Relaxed structures from a DFT study of a vacancy of C next to interstitial H in C (Fd-3m)

They can include metastable forms, forms that only their symmetry keeps from distorting, and reference structures, such as a clean host or a free molecule. Many lattices were held, and may come from another functional. Learned potentials proposed many of the starting structures, and made any amorphous part.

A supercell with the defect (215 C and 1 H atoms, charge -1, net moment 2 μB), relaxed in HSE06:
216
Lattice="0 0 10.6793 0 -10.6793 0 10.6793 0 0" pbc="T T T"
C 0.445 -10.233 0.444
C 4.011 -10.222 0.436
C 2.227 -8.452 0.443
C 9.341 -8.455 0.446
C 0.443 -6.674 0.444
C 4 -6.669 0.448
C 7.552 -6.681 0.436
C 2.218 -4.887 0.444
C 5.782 -4.896 0.443
C 9.346 -4.892 0.443
C 0.445 -3.115 0.444
C 4.005 -3.113 0.444
C 7.564 -3.115 0.444
C 2.222 -1.337 0.443
C 5.785 -1.331 0.446
C 9.352 -1.343 0.447
C 7.584 -10.254 0.463
H 6.134 -8.803 0.792
C 3.119 -9.34 1.33
C 10.235 -9.345 1.335
C 1.334 -7.564 1.333
C 8.448 -7.573 1.333
C 3.102 -5.772 1.329
C 6.67 -5.789 1.33
C 10.233 -5.785 1.334
C 1.332 -4.001 1.333
C 4.894 -4.004 1.333
C 8.454 -4.006 1.334
C 3.115 -2.223 1.334
C 6.675 -2.225 1.335
C 10.238 -2.229 1.334
C 8.471 -0.461 1.336
C 1.336 -0.444 1.334
C 4.903 -0.438 1.333
C 6.75 -9.42 1.41
C 4.817 -7.487 1.381
C 5.803 -10.254 2.244
C 2.228 -10.231 2.221
C 9.352 -10.239 2.229
C 0.445 -8.454 2.224
C 7.584 -8.473 2.244
C 4.012 -8.446 2.212
C 2.223 -6.673 2.223
C 5.776 -6.681 2.212
C 9.34 -6.677 2.221
C 0.444 -4.895 2.224
C 4.003 -4.893 2.223
C 7.561 -4.898 2.221
C 2.225 -3.113 2.224
C 5.784 -3.115 2.224
C 9.345 -3.117 2.225
C 0.447 -1.336 2.225
C 4.008 -1.331 2.221
C 7.569 -1.342 2.229
C 1.336 -9.344 3.114
C 4.903 -9.343 3.108
C 8.471 -9.346 3.131
C 3.109 -7.566 3.119
C 6.673 -7.573 3.108
C 10.234 -7.565 3.114
C 1.333 -5.784 3.113
C 4.896 -5.778 3.119
C 8.452 -5.787 3.112
C 3.114 -4.003 3.113
C 6.674 -4.006 3.114
C 10.234 -4.006 3.114
C 1.336 -2.224 3.114
C 4.895 -2.225 3.114
C 8.457 -2.229 3.117
C 6.676 -0.461 3.131
C 3.117 -0.442 3.112
C 10.239 -0.447 3.117
C 0.447 -10.235 4.005
C 4.008 -10.231 4
C 7.569 -10.239 4.012
C 2.222 -8.453 4.006
C 5.786 -8.455 4.001
C 9.352 -8.457 4.012
C 0.444 -6.674 4.003
C 4.004 -6.674 4.003
C 7.561 -6.677 4
C 2.225 -4.894 4.003
C 5.783 -4.892 4.006
C 9.343 -4.896 4.003
C 0.445 -3.115 4.004
C 4.004 -3.114 4.003
C 7.565 -3.117 4.005
C 2.227 -1.333 4.003
C 5.787 -1.343 4.012
C 9.346 -1.336 4.006
C 3.115 -9.343 4.893
C 6.675 -9.345 4.895
C 10.238 -9.344 4.898
C 1.333 -7.564 4.895
C 4.895 -7.565 4.892
C 8.454 -7.565 4.894
C 3.114 -5.784 4.893
C 6.673 -5.785 4.893
C 10.233 -5.785 4.893
C 1.335 -4.005 4.894
C 4.894 -4.003 4.895
C 8.454 -4.006 4.894
C 3.115 -2.224 4.893
C 6.674 -2.229 4.898
C 10.235 -2.225 4.895
C 1.336 -0.444 4.894
C 4.895 -0.445 4.894
C 8.456 -0.447 4.899
C 2.225 -10.234 5.783
C 5.784 -10.233 5.785
C 9.345 -10.235 5.787
C 0.445 -8.454 5.784
C 4.005 -8.453 5.783
C 7.564 -8.454 5.785
C 2.224 -6.673 5.783
C 5.784 -6.674 5.783
C 9.343 -6.674 5.783
C 0.444 -4.894 5.783
C 4.004 -4.894 5.783
C 7.564 -4.895 5.783
C 2.225 -3.114 5.783
C 5.784 -3.114 5.784
C 9.344 -3.115 5.785
C 0.445 -1.334 5.785
C 4.004 -1.334 5.783
C 7.565 -1.336 5.787
C 1.332 -9.343 6.671
C 4.894 -9.343 6.674
C 8.454 -9.344 6.675
C 3.113 -7.563 6.672
C 6.673 -7.564 6.674
C 10.235 -7.564 6.672
C 1.334 -5.784 6.673
C 4.893 -5.783 6.672
C 8.453 -5.784 6.673
C 3.114 -4.004 6.673
C 6.673 -4.001 6.671
C 10.234 -4.004 6.674
C 1.335 -2.224 6.674
C 4.894 -2.225 6.672
C 8.454 -2.224 6.676
C 3.114 -0.444 6.673
C 6.674 -0.444 6.675
C 10.234 -0.444 6.676
C 0.444 -10.233 7.564
C 4.003 -10.233 7.562
C 7.561 -10.231 7.568
C 2.218 -8.454 7.557
C 5.782 -8.452 7.566
C 9.346 -8.453 7.561
C 0.444 -6.673 7.563
C 4.005 -6.674 7.564
C 7.563 -6.673 7.562
C 2.224 -4.894 7.563
C 5.784 -4.887 7.557
C 9.343 -4.894 7.564
C 0.444 -3.114 7.564
C 4.004 -3.113 7.563
C 7.564 -3.113 7.564
C 2.225 -1.333 7.564
C 5.783 -1.336 7.561
C 9.343 -1.333 7.566
C 3.102 -9.338 8.441
C 8.459 -7.566 8.448
C 6.669 -5.771 8.441
C 4.896 -0.449 8.448
C 6.67 -9.339 8.459
C 10.232 -9.343 8.455
C 1.332 -7.563 8.452
C 4.893 -7.563 8.455
C 3.114 -5.784 8.453
C 10.233 -5.784 8.453
C 1.334 -4.004 8.453
C 4.893 -4.002 8.452
C 8.453 -4.003 8.454
C 3.114 -2.224 8.453
C 6.673 -2.223 8.455
C 10.233 -2.223 8.454
C 1.333 -0.444 8.454
C 8.451 -0.442 8.457
C 2.223 -10.233 9.342
C 9.34 -10.231 9.347
C 0.443 -8.453 9.344
C 4 -8.458 9.339
C 2.224 -6.674 9.344
C 5.788 -6.669 9.339
C 9.343 -6.674 9.344
C 0.444 -4.894 9.343
C 4.005 -4.894 9.344
C 7.563 -4.892 9.342
C 2.224 -3.113 9.343
C 5.784 -3.113 9.344
C 9.343 -3.114 9.344
C 0.444 -1.334 9.344
C 4.004 -1.333 9.344
C 7.561 -1.331 9.347
C 5.776 -10.222 9.351
C 7.552 -8.446 9.351
C 4.817 -9.391 10.157
C 1.334 -9.343 10.233
C 8.448 -9.343 10.242
C 3.115 -7.563 10.232
C 10.232 -7.564 10.234
C 6.721 -7.486 10.157
C 1.332 -5.783 10.233
C 4.893 -5.785 10.232
C 8.459 -5.778 10.236
C 3.113 -4.002 10.233
C 6.673 -4.004 10.233
C 10.235 -4.003 10.234
C 1.333 -2.225 10.234
C 4.895 -2.223 10.234
C 8.454 -2.224 10.235
C 3.108 -0.449 10.236
C 6.673 -0.438 10.242
C 10.234 -0.445 10.235

A supercell with the defect (215 C and 1 H atoms, charge -1), relaxed in HSE06:
216
Lattice="0 0 10.6793 0 -10.6793 0 10.6793 0 0" pbc="T T T"
C 0.446 -10.234 0.445
C 4.019 -10.215 0.432
C 2.228 -8.453 0.443
C 9.341 -8.456 0.445
C 0.444 -6.675 0.444
C 4.002 -6.673 0.446
C 7.548 -6.689 0.433
C 2.219 -4.889 0.444
C 5.783 -4.898 0.443
C 9.346 -4.894 0.443
C 0.445 -3.115 0.444
C 4.006 -3.113 0.444
C 7.564 -3.116 0.445
C 2.224 -1.336 0.443
C 5.786 -1.33 0.445
C 9.351 -1.342 0.447
C 7.579 -10.249 0.463
H 6.128 -8.806 0.779
C 3.121 -9.34 1.329
C 10.235 -9.346 1.335
C 1.335 -7.565 1.333
C 8.447 -7.574 1.334
C 3.103 -5.773 1.331
C 6.67 -5.792 1.329
C 10.233 -5.786 1.333
C 1.333 -4.002 1.334
C 4.895 -4.005 1.333
C 8.454 -4.007 1.334
C 3.116 -2.223 1.333
C 6.676 -2.225 1.335
C 10.238 -2.229 1.334
C 8.468 -0.459 1.336
C 1.337 -0.445 1.334
C 4.904 -0.436 1.333
C 6.744 -9.411 1.416
C 4.796 -7.468 1.422
C 5.803 -10.253 2.247
C 2.23 -10.231 2.221
C 9.351 -10.239 2.229
C 0.446 -8.455 2.224
C 4.007 -8.451 2.223
C 7.584 -8.472 2.247
C 2.222 -6.674 2.224
C 5.781 -6.678 2.222
C 9.34 -6.678 2.221
C 0.444 -4.895 2.224
C 4.004 -4.892 2.224
C 7.562 -4.9 2.221
C 2.226 -3.114 2.224
C 5.785 -3.115 2.224
C 9.345 -3.118 2.225
C 0.448 -1.336 2.225
C 4.009 -1.33 2.22
C 7.569 -1.342 2.229
C 1.336 -9.345 3.114
C 4.903 -9.345 3.113
C 8.471 -9.346 3.132
C 3.105 -7.566 3.125
C 6.676 -7.573 3.114
C 10.234 -7.566 3.114
C 1.333 -5.784 3.114
C 4.895 -5.776 3.124
C 8.452 -5.788 3.112
C 3.115 -4.003 3.114
C 6.675 -4.006 3.114
C 10.234 -4.007 3.114
C 1.337 -2.225 3.114
C 4.896 -2.225 3.114
C 8.457 -2.229 3.116
C 6.676 -0.461 3.132
C 3.118 -0.443 3.112
C 10.239 -0.447 3.116
C 0.448 -10.236 4.005
C 4.007 -10.233 4.003
C 7.57 -10.239 4.013
C 2.221 -8.454 4.008
C 5.786 -8.456 4.005
C 9.353 -8.458 4.013
C 0.444 -6.675 4.004
C 4.004 -6.674 4.007
C 7.563 -6.677 4.003
C 2.225 -4.895 4.004
C 5.784 -4.891 4.008
C 9.344 -4.897 4.003
C 0.446 -3.115 4.004
C 4.005 -3.114 4.004
C 7.566 -3.118 4.005
C 2.227 -1.334 4.003
C 5.788 -1.343 4.012
C 9.347 -1.337 4.006
C 3.115 -9.345 4.894
C 6.676 -9.346 4.897
C 10.239 -9.345 4.898
C 1.332 -7.565 4.896
C 4.895 -7.565 4.894
C 8.456 -7.566 4.895
C 3.114 -5.784 4.895
C 6.675 -5.785 4.894
C 10.234 -5.785 4.893
C 1.335 -4.005 4.894
C 4.895 -4.002 4.895
C 8.455 -4.006 4.894
C 3.115 -2.224 4.893
C 6.675 -2.229 4.898
C 10.235 -2.226 4.895
C 1.337 -0.445 4.894
C 4.896 -0.446 4.895
C 8.457 -0.448 4.899
C 2.225 -10.235 5.784
C 5.785 -10.235 5.785
C 9.346 -10.236 5.787
C 0.445 -8.455 5.784
C 4.005 -8.454 5.784
C 7.565 -8.455 5.785
C 2.224 -6.674 5.784
C 5.784 -6.674 5.784
C 9.345 -6.674 5.784
C 0.445 -4.895 5.784
C 4.004 -4.894 5.784
C 7.565 -4.895 5.784
C 2.225 -3.114 5.784
C 5.785 -3.115 5.784
C 9.345 -3.116 5.785
C 0.446 -1.335 5.785
C 4.005 -1.335 5.784
C 7.566 -1.337 5.787
C 1.332 -9.344 6.671
C 4.895 -9.344 6.674
C 8.455 -9.345 6.675
C 3.113 -7.564 6.672
C 6.674 -7.565 6.674
C 10.236 -7.565 6.672
C 1.335 -5.784 6.674
C 4.894 -5.783 6.672
C 8.454 -5.785 6.673
C 3.115 -4.004 6.674
C 6.674 -4.002 6.671
C 10.234 -4.005 6.675
C 1.335 -2.225 6.675
C 4.895 -2.226 6.672
C 8.455 -2.225 6.676
C 3.115 -0.445 6.673
C 6.675 -0.446 6.675
C 10.234 -0.445 6.676
C 0.444 -10.234 7.565
C 4.003 -10.234 7.562
C 7.562 -10.232 7.566
C 2.218 -8.455 7.557
C 5.783 -8.453 7.565
C 9.348 -8.454 7.56
C 0.444 -6.674 7.564
C 4.005 -6.675 7.563
C 7.564 -6.673 7.562
C 2.225 -4.895 7.564
C 5.785 -4.888 7.557
C 9.344 -4.895 7.564
C 0.445 -3.115 7.564
C 4.004 -3.114 7.564
C 7.564 -3.114 7.565
C 2.225 -1.334 7.564
C 5.783 -1.338 7.561
C 9.343 -1.334 7.566
C 3.103 -9.339 8.44
C 8.461 -7.568 8.446
C 6.669 -5.773 8.44
C 4.898 -0.45 8.447
C 6.671 -9.342 8.456
C 10.233 -9.344 8.455
C 1.334 -7.564 8.453
C 4.893 -7.564 8.451
C 3.115 -5.785 8.454
C 10.234 -5.785 8.454
C 1.335 -4.005 8.454
C 4.894 -4.004 8.453
C 8.454 -4.004 8.454
C 3.115 -2.224 8.454
C 6.674 -2.223 8.455
C 10.234 -2.224 8.455
C 1.334 -0.444 8.454
C 8.452 -0.443 8.456
C 2.225 -10.233 9.342
C 5.774 -10.22 9.348
C 9.34 -10.231 9.347
C 0.444 -8.454 9.344
C 4.004 -8.462 9.336
C 7.553 -8.446 9.346
C 2.226 -6.676 9.345
C 5.791 -6.674 9.336
C 9.343 -6.676 9.343
C 0.444 -4.894 9.343
C 4.006 -4.896 9.345
C 7.563 -4.894 9.342
C 2.225 -3.114 9.343
C 5.784 -3.114 9.345
C 9.344 -3.114 9.344
C 0.445 -1.334 9.344
C 4.006 -1.333 9.343
C 7.561 -1.33 9.348
C 4.837 -9.374 10.159
C 1.336 -9.344 10.234
C 8.446 -9.342 10.241
C 3.118 -7.567 10.232
C 10.232 -7.565 10.234
C 6.716 -7.501 10.152
C 1.334 -5.784 10.233
C 4.897 -5.789 10.232
C 8.457 -5.782 10.235
C 3.115 -4.004 10.233
C 6.674 -4.005 10.234
C 10.235 -4.004 10.234
C 1.334 -2.225 10.234
C 4.896 -2.222 10.234
C 8.454 -2.224 10.235
C 3.112 -0.447 10.236
C 6.672 -0.435 10.241
C 10.234 -0.445 10.235
